Relaxed structures: amorphous SiO2/HfO2 with an oxide layer of 50% Sr and 50% U

Each slab has the added oxide between SiO2 below and HfO2 above. Learned potentials melted, quenched and relaxed it. DFT then relaxed only its middle, for up to 12 steps.

A slab (Hf24O112Si24Sr4U4), relaxed in r2SCAN:
168
Lattice="10.5 0 0 0 10.5 0 0 0 30" pbc="T T F"
O 3.506 0.895 5.385
O 6.03 0.002 5.513
O 0.724 1.404 5.536
O 8.492 1.073 5.613
O 3.828 8.836 5.824
Si 4.524 10.298 6.049
Si 2.151 1.126 6.268
Si 9.848 1.529 6.393
O 7.426 4.479 6.442
O 1.508 7.546 6.386
Si 7.138 0.727 6.458
O 4.62 3.964 6.498
O 1.972 4.996 6.595
O 9.909 5.659 6.676
O 9.697 3.078 6.799
Si 2.565 8.672 6.869
O 6.497 2.115 7.029
O 1.912 10.171 6.99
Si 6.124 3.7 7.101
Si 8.919 4.444 7.147
Si 0.924 6.165 7.06
O 2.488 2.455 7.164
Si 3.104 3.962 7.165
O 7.571 10.186 7.642
O 4.598 0.019 7.687
O 9.974 0.565 7.706
O 3.237 8.404 8.343
Si 8.942 10.105 8.524
O 6.092 4.233 8.644
O 3.309 4.565 8.63
O 0.801 6.593 8.629
O 8.658 4.427 8.766
O 9.435 8.549 8.759
Si 4.135 9.627 8.971
Si 7.262 5.025 9.454
O 7.161 6.667 9.474
O 5.475 8.82 9.5
Si 10.443 7.566 9.604
O 8.838 0.291 9.948
Si 3.27 4.089 10.191
O 3.488 10.404 10.184
O 6.993 2.071 10.401
O 4.515 3.061 10.406
Si 6.414 7.85 10.359
O 0.906 8.588 10.387
O 1.728 3.664 10.548
O 1.349 1.168 10.718
O 9.87 6.585 10.819
Si 8.424 1.5 10.904
O 9.644 2.587 11.002
O 6.885 4.518 10.956
Si 5.961 3.085 11.164
O 3.616 5.29 11.204
O 7.43 8.791 11.222
Si 0.772 2.548 11.274
Si 2.675 0.545 11.456
O 5.599 7.014 11.489
O 3.096 7.77 11.516
Si 1.681 8.467 11.788
Si 4.099 6.609 11.96
O 8.071 0.764 12.306
O 3.522 1.456 12.379
Si 10.196 6.385 12.411
O 1.95 9.898 12.392
Si 7.504 9.764 12.537
O 5.905 3.02 12.749
O 0.804 7.548 12.84
O 0.943 2.581 12.904
O 0.458 5.038 12.897
O 8.888 6.482 13.324
O 6.066 9.824 13.31
Sr 6.734 5.174 13.377
O 4.242 6.44 13.547
O 8.693 9.161 13.481
Si 0.647 3.78 13.944
Sr 4.72 1.612 14.316
O 6.808 7.256 14.544
O 3.437 8.948 14.458
O 9.858 3.346 14.847
U 5.193 8.496 14.843
O 1.82 4.12 15.027
Sr 2.199 6.692 15.001
U 8.759 7.947 15.11
O 7.41 4.614 15.717
O 10.348 5.994 15.661
O 10.272 9.054 15.7
O 7.286 9.213 15.841
O 6.496 1.872 16.22
O 4.404 7.074 16.151
O 2.058 1.267 16.302
O 4.29 3.391 16.299
O 4.966 10.076 16.3
U 0.174 0.884 16.445
O 8.863 0.856 16.63
U 9.285 4.64 16.575
O 8.325 6.818 16.882
Hf 2.465 3.545 17.003
Hf 6.139 3.619 17.081
Hf 6.727 0.185 17.163
O 0.289 2.896 17.42
O 8.29 3.403 17.75
O 2.77 5.311 17.906
Hf 4.342 6.833 18.129
O 6.016 5.584 18.236
O 0.503 10.444 18.178
Sr 3.189 0.345 18.436
O 2.948 8.308 18.446
O 8 9.569 18.446
O 9.862 5.101 18.665
Hf 7.721 7.501 18.66
O 2.652 2.858 18.846
O 5.801 8.175 18.833
O 5.617 0.482 18.861
O 6.034 3.126 18.944
O 9.631 7.733 19.368
Hf 9.585 3.051 19.496
O 9.265 1.2 19.775
Hf 9.67 9.779 19.916
Hf 2.619 4.567 20.055
Hf 6.21 4.654 20.144
O 3.897 6.31 20.063
O 7.701 6.246 20.221
Hf 6.055 9.699 20.221
Hf 2.538 7.909 20.32
Hf 9.81 6.015 20.437
O 1.305 6.311 20.374
O 0.661 3.785 20.628
O 8.081 3.763 20.654
O 0.945 9.104 20.723
O 4.37 3.895 20.786
O 4.244 9.083 20.774
O 7.884 9.06 20.804
O 2.617 5.07 22.375
O 6.121 5.069 22.37
O 9.631 5.069 22.374
O 2.625 10.319 22.382
O 6.129 10.32 22.384
O 9.63 10.321 22.378
O 2.628 2.543 22.575
O 6.133 2.544 22.572
O 9.631 2.543 22.577
O 2.624 7.794 22.576
O 6.126 7.793 22.567
O 9.625 7.795 22.57
Hf 0.879 3.661 22.863
Hf 4.378 3.659 22.856
Hf 7.882 3.658 22.859
Hf 0.874 8.911 22.863
Hf 4.376 8.911 22.866
Hf 7.877 8.911 22.862
Hf 2.63 1.074 23.966
Hf 6.131 1.076 23.966
Hf 9.631 1.072 23.966
Hf 2.622 6.321 23.96
Hf 6.123 6.324 23.955
Hf 9.624 6.325 23.959
O 0.875 5.031 24.336
O 4.372 5.03 24.325
O 7.875 5.033 24.326
O 0.877 10.28 24.338
O 4.379 10.281 24.339
O 7.884 10.281 24.336
O 0.881 2.223 24.393
O 4.382 2.223 24.386
O 7.88 2.224 24.393
O 0.871 7.474 24.389
O 4.376 7.471 24.388
O 7.872 7.473 24.387

A slab (Hf24O112Si24Sr4U4), relaxed in r2SCAN:
168
Lattice="10.5 0 0 0 10.5 0 0 0 30" pbc="T T F"
O 4.682 3.587 5.333
O 3.889 1.062 5.418
O 7.399 4.626 5.445
O 5.248 6.187 5.411
O 4.439 8.883 5.508
O 0.279 1.008 5.85
O 2.062 2.992 5.77
Si 5.783 4.693 5.829
O 9.86 3.636 6.021
Si 3.622 2.554 6.056
O 8.658 9.953 6.106
O 9.553 6.292 6.179
Si 5.192 7.603 6.206
Si 4.602 10.347 6.215
Si 0.587 2.57 6.342
Si 8.778 4.847 6.346
O 6.201 0.14 6.382
O 6.732 8.081 6.483
O 0.325 8.695 6.617
Si 10.162 10.208 6.647
Si 7.301 9.563 6.885
Si 10.303 7.266 7.271
O 5.727 4.439 7.421
O 4.367 7.405 7.576
O 3.867 2.398 7.676
O 4.069 10.345 7.76
O 8.222 4.952 7.893
O 1.017 6.368 7.887
O 0.714 2.523 7.958
O 10.142 0.188 8.201
O 9.318 7.638 8.515
O 7.586 9.566 8.488
Si 6.739 4.906 8.579
Si 4.22 1.172 8.702
O 8.84 2.332 8.887
Si 10.347 1.604 8.969
Si 4.479 6.776 9.049
O 5.968 6.161 9.215
O 3.213 5.809 9.263
O 5.74 1.168 9.355
Si 1.666 6.254 9.361
Si 8.458 8.599 9.458
O 6.779 3.79 9.718
O 3.293 1.155 10.06
Si 8.171 3.088 10.119
O 1.384 7.699 10.075
O 4.376 7.973 10.129
O 0.975 5.051 10.205
O 0.21 1.504 10.495
O 7.485 7.812 10.496
O 9.606 9.191 10.472
Si 6.352 1.045 10.848
O 9.018 4.269 10.804
Si 0.236 8.185 11.14
O 7.632 1.983 11.208
Si 10.271 5.149 11.25
O 6.92 10.119 11.296
O 10.018 6.731 11.532
Si 3.639 0.819 11.621
Si 4.087 8.166 11.717
Si 6.997 8.585 11.837
O 5.162 1.444 11.903
O 3.651 9.742 11.885
O 3.187 7.116 12.437
O 5.578 8.127 12.445
Sr 9.793 0.468 12.458
O 0.705 8.893 12.468
O 0.127 4.558 12.741
O 2.819 1.52 12.813
O 8.005 8.472 13.081
O 8.185 5.299 13.502
O 5.906 3.931 13.587
O 8.715 2.688 13.655
Si 9.33 4.194 13.693
Sr 1.36 6.874 13.722
O 0.737 1.786 14.246
O 6.541 0.596 14.301
U 6.384 2.402 14.299
Si 2.304 1.471 14.354
U 7.83 7.01 14.731
O 9.698 7.15 14.897
O 2.529 0.002 15.069
O 9.19 0.215 15.186
O 9.962 4.242 15.198
O 5.941 6.626 15.243
O 3.054 2.531 15.329
Sr 5.144 9.392 15.562
Hf 9.867 2.084 15.677
O 7.901 2.456 16.084
O 1.5 5.941 16.078
O 7.468 8.634 16.111
O 5.712 3.615 16.211
O 8.07 5.841 16.515
O 5.22 1.275 16.616
O 3.13 8.278 16.661
Hf 1.706 9.694 16.732
Hf 8.983 9.666 16.819
O 0.19 8.494 16.878
U 0.012 5.377 17.047
O 0.174 0.691 17.09
Hf 3.897 2.941 17.107
Hf 6.113 5.476 17.061
O 0.436 3.212 17.199
O 3.979 4.96 17.242
Hf 6.714 2.19 17.676
Hf 3.242 6.733 17.913
O 7.601 0.382 17.98
O 5.267 6.943 18.192
O 2.187 0.06 18.494
O 6.84 4.215 18.501
O 9.437 4.982 18.541
O 1.607 5.626 18.626
Hf 0.923 1.797 18.709
O 2.527 2.976 18.727
O 9.295 2.127 18.925
O 5.044 2.553 18.877
O 9.243 9.365 19.002
O 2.963 7.875 19.575
U 8.639 0.45 19.936
Hf 1.932 4.364 20.242
Sr 5.44 8.351 20.225
Hf 5.801 3.778 20.312
Hf 9.085 3.924 20.309
Hf 2.171 9.529 20.308
O 0.528 2.902 20.356
O 7.427 2.366 20.457
O 0.41 0.185 20.595
O 3.929 4.828 20.659
O 7.357 5.042 20.831
O 7.125 10.117 20.768
O 3.803 10.311 20.821
O 0.173 5.242 20.869
O 2.041 3.885 22.445
O 5.54 3.885 22.444
O 9.035 3.887 22.447
O 2.05 9.135 22.441
O 5.552 9.135 22.446
O 9.046 9.137 22.442
O 2.043 1.165 22.635
O 5.544 1.163 22.642
O 9.043 1.167 22.639
O 2.044 6.414 22.639
O 5.546 6.414 22.641
O 9.045 6.415 22.64
Hf 0.293 0.052 22.921
Hf 3.793 0.051 22.925
Hf 7.294 0.05 22.928
Hf 0.293 5.301 22.928
Hf 3.794 5.301 22.926
Hf 7.293 5.3 22.929
Hf 2.041 2.636 24.028
Hf 5.54 2.638 24.03
Hf 9.04 2.637 24.032
Hf 2.047 7.888 24.027
Hf 5.549 7.888 24.031
Hf 9.047 7.888 24.029
O 0.286 3.932 24.401
O 3.789 3.935 24.402
O 7.284 3.932 24.405
O 0.296 9.184 24.394
O 3.799 9.186 24.402
O 7.3 9.184 24.404
O 0.293 1.489 24.452
O 3.788 1.493 24.451
O 7.292 1.49 24.456
O 0.298 6.742 24.455
O 3.796 6.744 24.451
O 7.298 6.74 24.456

A slab (Hf24O112Si24Sr4U4), relaxed in r2SCAN:
168
Lattice="10.5 0 0 0 10.5 0 0 0 30" pbc="T T F"
O 6.951 3.549 5.315
O 6.337 0.711 5.385
O 8.089 6.135 5.64
O 4.456 2.57 5.685
O 9.718 8.455 5.697
Si 6.037 2.273 5.826
O 1.895 8.942 5.849
O 7.079 8.586 5.867
O 0.237 0.528 5.992
Si 8.378 7.651 6.232
O 2.039 2.406 6.322
Si 7.242 4.876 6.287
Si 0.393 9.435 6.291
Si 6.135 9.835 6.306
O 3.613 6.975 6.376
O 4.548 9.423 6.356
O 5.799 5.492 6.681
Si 3.227 8.515 6.704
O 9.952 2.892 6.813
Si 0.662 1.818 6.898
Si 3.451 2.865 6.941
O 3.433 4.455 7.223
Si 4.321 5.8 7.247
O 6.229 2.314 7.424
O 8.01 4.345 7.632
O 8.595 7.397 7.82
O 6.647 10.227 7.803
O 0.296 9.447 7.904
Si 8.977 3.139 8.095
O 2.76 8.645 8.278
Si 6.831 1.205 8.424
O 3.767 2.085 8.358
O 0.946 1.65 8.509
O 8.358 1.677 8.527
O 4.397 6.359 8.743
Si 1.286 8.733 8.965
O 0.512 7.299 9.142
Si 9.351 7.376 9.261
O 9.518 3.628 9.53
O 5.823 1.165 9.716
Si 4.459 2.038 9.835
O 8.667 6.098 9.931
Si 1.61 1.949 9.966
O 1.681 3.553 10.014
Si 4.019 6.446 10.332
O 9.022 8.584 10.278
O 1.61 9.398 10.382
O 2.517 5.859 10.49
O 3.096 1.474 10.556
O 5.008 3.381 10.557
Si 9.023 4.713 10.625
O 8.363 0.465 10.879
O 3.855 7.954 10.931
O 0.593 1.348 11.047
Si 1.522 4.74 11.08
O 5.213 5.769 11.248
O 7.57 4.272 11.302
O 10.437 5.005 11.42
Si 5.906 4.317 11.573
Si 2.562 8.787 11.582
Si 8.537 9.446 11.56
Si 9.659 1.059 11.695
O 9.3 2.377 12.518
O 2.2 4.31 12.484
O 1.588 7.82 12.46
O 3.234 9.889 12.51
O 9.811 10.104 12.516
O 7.502 8.841 12.579
O 5.839 3.779 13.105
Sr 5.277 9.038 13.491
O 7.217 1.044 13.751
Sr 2.575 1.095 13.982
U 7.772 2.778 13.965
Si 1.786 4.414 14.027
O 0.879 3.079 14.287
O 8.393 4.406 14.433
O 0.915 5.67 14.515
O 3.394 7.779 14.576
U 1.524 7.892 14.605
O 3.202 4.299 14.807
O 1.17 9.81 14.885
Sr 8.949 9.869 14.905
O 4.556 0.33 15.105
O 5.737 5.973 15.115
O 10.087 7.714 15.315
O 9.419 1.784 15.506
Si 0.245 2.684 15.757
O 6.509 2.719 15.887
U 5.026 4.513 15.855
O 1.569 2.099 16.468
Hf 10.149 5.967 16.498
Hf 5.447 1.02 16.62
O 10.239 3.966 16.607
O 1.755 6.772 16.645
O 7.065 10.23 16.705
O 4.238 2.948 16.818
O 8.313 6.1 17.121
O 4.11 5.595 17.374
Sr 8.112 2.932 17.861
Hf 2.634 2.592 18.147
O 3.844 0.756 18.157
U 2.562 6.499 18.445
O 0.133 6.111 18.452
O 6.353 1.24 18.607
O 6.546 4.785 18.647
O 3.707 8.315 18.572
O 1.909 4.427 18.678
O 6.357 8.097 18.654
O 1.249 8.379 18.696
Hf 7.504 9.937 18.677
O 1.405 1.177 18.878
Hf 7.7 6.557 18.964
O 8.84 8.402 19.038
O 9.038 0.634 19.052
Hf 2.461 9.931 19.142
O 4.047 2.977 19.684
O 9.477 3.201 19.718
O 3.938 6.252 20.029
Hf 0.193 4.702 20.122
Hf 10.422 7.917 20.149
Hf 5.125 1.253 20.168
Hf 10.432 1.432 20.221
Hf 5.314 4.559 20.175
Hf 5.062 8.155 20.172
O 9.147 6.189 20.384
O 6.45 9.929 20.544
O 3.877 9.99 20.529
O 6.353 2.886 20.741
O 1.332 6.463 20.659
O 6.372 6.463 20.678
O 0.94 9.908 20.661
O 1.245 2.979 20.756
O 0.012 1.185 22.309
O 5.261 1.186 22.315
O 0.012 4.686 22.31
O 5.261 4.685 22.316
O 0.013 8.185 22.311
O 5.262 8.185 22.315
O 2.539 1.181 22.511
O 7.787 1.181 22.511
O 2.539 4.681 22.509
O 7.788 4.682 22.51
O 2.541 8.181 22.507
O 7.79 8.18 22.511
Hf 1.427 2.931 22.794
Hf 6.676 2.931 22.799
Hf 1.427 6.431 22.793
Hf 6.676 6.431 22.799
Hf 1.428 9.931 22.794
Hf 6.677 9.93 22.8
Hf 4.012 1.179 23.9
Hf 9.265 1.18 23.895
Hf 4.011 4.68 23.899
Hf 9.264 4.68 23.896
Hf 4.012 8.179 23.898
Hf 9.265 8.179 23.897
O 0.059 2.932 24.266
O 2.867 2.932 24.322
O 5.308 2.933 24.273
O 8.119 2.931 24.322
O 0.06 6.433 24.268
O 2.866 6.43 24.321
O 5.308 6.434 24.273
O 8.119 6.43 24.324
O 0.059 9.934 24.267
O 2.867 9.93 24.322
O 5.308 9.933 24.272
O 8.119 9.93 24.323

A slab (Hf24O112Si24Sr4U4), relaxed in r2SCAN:
168
Lattice="10.5 0 0 0 10.5 0 0 0 30" pbc="T T F"
O 7.549 8.555 5.281
O 10.416 8.448 5.418
O 9.002 6.321 5.462
O 5.518 10.246 5.625
O 6.22 2.295 5.813
Si 8.935 7.883 5.822
O 3.552 1.296 5.923
O 8.865 1.651 6.006
O 2.268 9.375 6.034
O 2.024 6.709 6.075
O 0.997 1.225 6.151
O 0.493 4.634 6.221
Si 5.123 1.172 6.303
O 8.237 4.099 6.272
Si 1.264 8.144 6.322
Si 6.49 9.203 6.36
Si 7.66 2.62 6.525
Si 9.44 5.14 6.491
Si 2.34 0.419 6.557
Si 1.809 5.321 6.941
Si 10.136 1.412 6.976
O 3.163 4.462 7.244
O 5.609 8.139 7.215
O 8.773 8.165 7.431
O 7.305 10.165 7.408
O 9.89 0.076 7.854
O 5.156 1.197 7.941
O 0.75 8.021 7.871
O 10.246 2.674 8.005
O 9.471 5.821 7.968
O 7.465 2.416 8.129
Si 8.641 9.618 8.133
O 2.434 0.303 8.167
O 1.423 5.681 8.494
O 5.323 3.706 8.641
Si 4.047 4.688 8.636
O 4.529 6.225 8.647
Si 0.167 6.698 8.667
Si 5.025 7.752 8.691
Si 6.013 2.256 8.838
O 3.753 8.69 9.108
Si 10.368 2.489 9.647
Si 2.296 0.819 9.674
O 6.299 7.701 9.678
O 8.638 9.473 9.734
O 2.993 2.257 9.819
O 0.707 1.101 10.056
O 3.292 4.681 10.076
O 9.971 7.19 10.07
O 6.362 1.799 10.344
O 0.801 3.656 10.268
O 9.013 2.319 10.502
Si 2.386 3.514 10.668
Si 3.43 8.835 10.722
Si 9.151 8.395 10.829
O 2.955 10.392 10.808
O 2.212 7.947 11.204
Si 7.558 2.387 11.321
Si 6.187 7.657 11.28
O 7.183 3.948 11.531
O 4.851 8.569 11.568
O 7.726 8.121 11.672
O 10.086 8.962 12.001
O 6.072 6.283 12.114
O 2.587 3.308 12.237
Sr 10.204 0.91 12.612
O 7.756 1.565 12.674
Si 6.83 4.932 12.777
Hf 1.238 7.937 12.999
O 0.274 3.764 13.327
O 3.019 6.789 13.403
O 8.155 5.365 13.567
Si 1.766 3.244 13.67
O 5.655 4.319 13.709
O 10.442 6.748 13.828
O 1.343 9.602 13.951
O 1.693 1.694 14.108
Sr 8.118 7.685 14.1
Sr 6.183 1.883 14.742
O 2.625 4.215 14.68
U 4.147 5.862 14.657
Hf 10.052 4.902 14.872
O 5.75 7.19 15.134
O 5.115 9.978 15.531
Hf 1.244 0.319 15.623
O 9.835 0.709 15.91
O 0.431 3.378 15.937
O 4.019 2.14 15.953
O 8.523 4.25 16.01
O 3.137 7.158 16.021
O 7.662 8.895 16.091
O 4.693 4.858 16.186
O 0.488 6.134 16.302
O 0.808 9.066 16.572
O 7.341 1.707 16.793
U 5.584 8.732 16.784
Hf 9.277 2.616 16.947
U 3.065 3.269 17.035
O 1.983 1.245 17.236
Hf 9.25 9.466 17.271
Sr 6.787 4.965 17.543
U 1.631 7.227 17.502
O 2.504 4.899 17.703
O 6.04 7.383 18.091
O 9.619 7.739 18.16
O 3.502 8.464 18.191
O 5.121 3.183 18.307
O 5.146 10.351 18.414
O 0.001 2.751 18.537
O 7.758 10.144 18.51
O 8.014 3.255 18.635
O 10.275 10.483 18.732
Hf 6.685 1.487 18.78
Hf 1.382 1.17 19.251
O 2.698 2.789 19.295
O 1.247 6.822 19.279
Si 4.061 9.502 19.379
O 7.846 5.945 19.573
O 2.802 10.393 19.805
Hf 9.584 6.928 20.101
Hf 9.351 3.204 20.175
Hf 4.377 3.397 20.207
Hf 6.35 7.037 20.241
O 8.044 1.466 20.32
Hf 8.927 10.101 20.313
O 4.972 8.631 20.444
O 7.843 8.35 20.51
O 5.42 1.818 20.559
O 10.204 5.032 20.637
O 5.322 5.2 20.594
O 0.121 1.642 20.769
O 10.391 8.695 20.753
O 9.205 3.392 22.346
O 9.205 6.884 22.345
O 9.208 10.384 22.345
O 3.953 3.389 22.356
O 3.954 6.886 22.355
O 3.958 10.385 22.354
O 1.232 3.38 22.547
O 1.232 6.88 22.55
O 1.235 10.381 22.544
O 6.482 10.383 22.546
O 6.479 3.385 22.551
O 6.481 6.883 22.551
Hf 0.122 1.63 22.829
Hf 5.37 1.633 22.839
Hf 0.119 5.131 22.832
Hf 5.367 5.134 22.841
Hf 0.122 8.63 22.83
Hf 5.37 8.634 22.839
Hf 2.703 3.379 23.94
Hf 7.957 3.384 23.933
Hf 2.704 6.88 23.94
Hf 7.958 6.882 23.934
Hf 2.705 10.38 23.937
Hf 7.959 10.382 23.931
O 4 1.633 24.311
O 9.252 1.636 24.299
O 3.998 5.134 24.314
O 9.251 5.136 24.307
O 4 8.632 24.311
O 9.252 8.632 24.302
O 1.558 1.628 24.361
O 6.813 1.633 24.361
O 1.557 5.128 24.363
O 6.811 5.133 24.364
O 1.558 8.632 24.361
O 6.812 8.635 24.362

A slab (Hf24O112Si24Sr4U4), relaxed in r2SCAN:
168
Lattice="10.5 0 0 0 10.5 0 0 0 30" pbc="T T F"
O 5.884 4.93 5.333
O 6.747 2.186 5.419
O 7.482 9.965 5.485
O 4.007 6.961 5.618
O 6.456 7.503 5.631
O 4.28 2.982 5.782
O 2.08 8.963 5.826
O 2.395 1.121 5.901
Si 5.82 3.424 5.989
O 1.711 3.65 5.985
O 1.597 6.34 5.955
Si 5.43 6.338 6.061
Si 7.099 0.85 6.286
Si 2.645 7.499 6.307
O 8.898 7.745 6.344
Si 7.484 8.54 6.297
Si 2.865 2.581 6.422
O 9.919 5.189 6.405
Si 1.023 4.974 6.596
Si 1.762 10.338 6.656
O 0.201 0.15 6.985
O 5.765 0.5 7.185
Si 9.241 6.435 7.234
O 8.332 1.097 7.306
O 6.34 3.605 7.53
O 5.428 6.012 7.676
O 7.07 8.876 7.845
O 7.943 5.783 7.925
O 2.886 7.628 7.912
O 3.097 2.569 8.021
Si 9.657 0.679 8.116
O 2.472 10.2 8.1
O 1.308 4.886 8.198
Si 6.574 5.019 8.313
O 10.321 6.966 8.355
Si 6.027 9.979 8.436
Si 3.154 8.936 8.834
O 10.076 2.051 8.91
O 4.735 9.194 8.964
O 9.437 9.992 9.191
Si 0.558 5.849 9.278
O 6.682 0.293 9.634
Si 3.199 2.547 9.622
O 6.607 4.798 9.881
O 9.929 5.008 10.072
O 1.73 2.781 10.242
O 4.086 3.76 10.245
O 3.805 1.185 10.323
O 2.508 8.848 10.315
Si 0.295 2.106 10.386
O 1.463 6.552 10.386
Si 9.754 9.992 10.785
O 0.409 0.615 11.006
O 7.271 2.433 10.965
Si 7.041 0.825 11.093
Si 6.929 3.987 11.216
Si 1.469 7.962 11.195
O 10.443 8.602 11.229
O 10.011 2.913 11.534
Si 9.762 4.51 11.603
O 8.383 10.497 11.552
Si 4.168 1.052 11.928
Si 4.128 4.01 11.874
O 8.179 4.671 11.999
O 5.757 0.661 12.073
O 5.716 4.245 12.258
O 3.189 5.166 12.356
O 3.812 2.541 12.557
O 0.138 5.246 12.673
O 1.944 7.72 12.719
O 3.322 0.104 12.89
O 4.906 8.043 13.013
Hf 1.779 5.776 13.697
U 3.701 8.73 14.131
Sr 7.436 4.858 14.477
Sr 2.148 1.801 14.742
O 2.451 4.213 14.752
O 3.085 6.758 14.983
O 8.102 7.374 15.055
O 0.333 6.222 15.225
O 9.133 3.52 15.319
O 2.534 9.585 15.26
O 5.203 3.526 15.571
O 5.68 6.149 15.566
O 5.268 9.077 15.722
U 4.021 4.999 16.092
Hf 6.516 7.755 16.362
O 0.188 8.77 16.415
U 9.624 7.051 16.486
O 8.284 1.309 16.572
Si 9.279 2.661 16.624
O 0.214 1.75 16.658
O 8.151 5.659 16.823
O 3.19 1.344 16.893
O 8.193 8.8 17.07
Hf 9.721 10.439 17.141
Sr 5.907 1.497 17.154
O 2.93 3.888 17.352
O 3.692 6.248 17.733
O 8.995 3.429 18.079
Sr 2.565 8.596 18.064
O 6.241 3.741 18.49
O 6.441 7.051 18.494
O 0.859 10.453 18.483
U 2.247 1.721 18.567
O 1.141 6.585 18.577
O 6.234 9.977 18.633
O 9.062 7.014 18.724
O 1.018 3.452 18.795
Hf 7.837 5.024 18.765
O 8.9 10.37 18.9
Hf 2.443 5.051 19.034
O 3.572 0.326 19.207
Hf 7.815 8.684 19.19
O 3.545 2.977 19.59
O 4.076 8.405 20
Hf 5.247 6.89 20.244
Hf 5.159 10.198 20.25
Hf 5.338 3.504 20.27
O 9.219 5.013 20.261
O 4.04 5.31 20.274
Hf 0.014 6.929 20.28
Hf 10.249 3.291 20.363
Hf 10.355 10.375 20.363
O 1.369 1.558 20.618
O 5.988 1.615 20.619
O 9.313 1.637 20.639
O 6.62 5.168 20.664
O 1.219 8.598 20.686
O 9.22 8.615 20.658
O 1.282 5.157 20.781
O 6.529 8.577 20.801
O 0.143 3.366 22.41
O 5.394 3.365 22.404
O 0.145 6.864 22.399
O 5.396 6.866 22.397
O 0.146 10.378 22.399
O 5.398 10.376 22.402
O 2.667 3.365 22.604
O 7.918 3.369 22.607
O 2.667 6.862 22.588
O 7.918 6.87 22.595
O 2.671 10.369 22.59
O 7.921 10.372 22.598
Hf 1.551 1.616 22.89
Hf 6.803 1.62 22.892
Hf 1.551 5.113 22.889
Hf 6.803 5.118 22.886
Hf 1.555 8.616 22.877
Hf 6.806 8.62 22.885
Hf 4.138 3.363 23.986
Hf 9.387 3.368 23.993
Hf 4.136 6.863 23.976
Hf 9.387 6.869 23.982
Hf 4.137 10.365 23.981
Hf 9.39 10.37 23.984
O 0.179 8.62 24.344
O 5.426 8.617 24.348
O 0.179 1.615 24.363
O 2.987 1.611 24.416
O 5.427 1.617 24.361
O 8.239 1.618 24.42
O 0.177 5.12 24.36
O 2.988 5.119 24.412
O 5.427 5.117 24.353
O 8.237 5.124 24.414
O 2.988 8.613 24.402
O 8.24 8.619 24.413
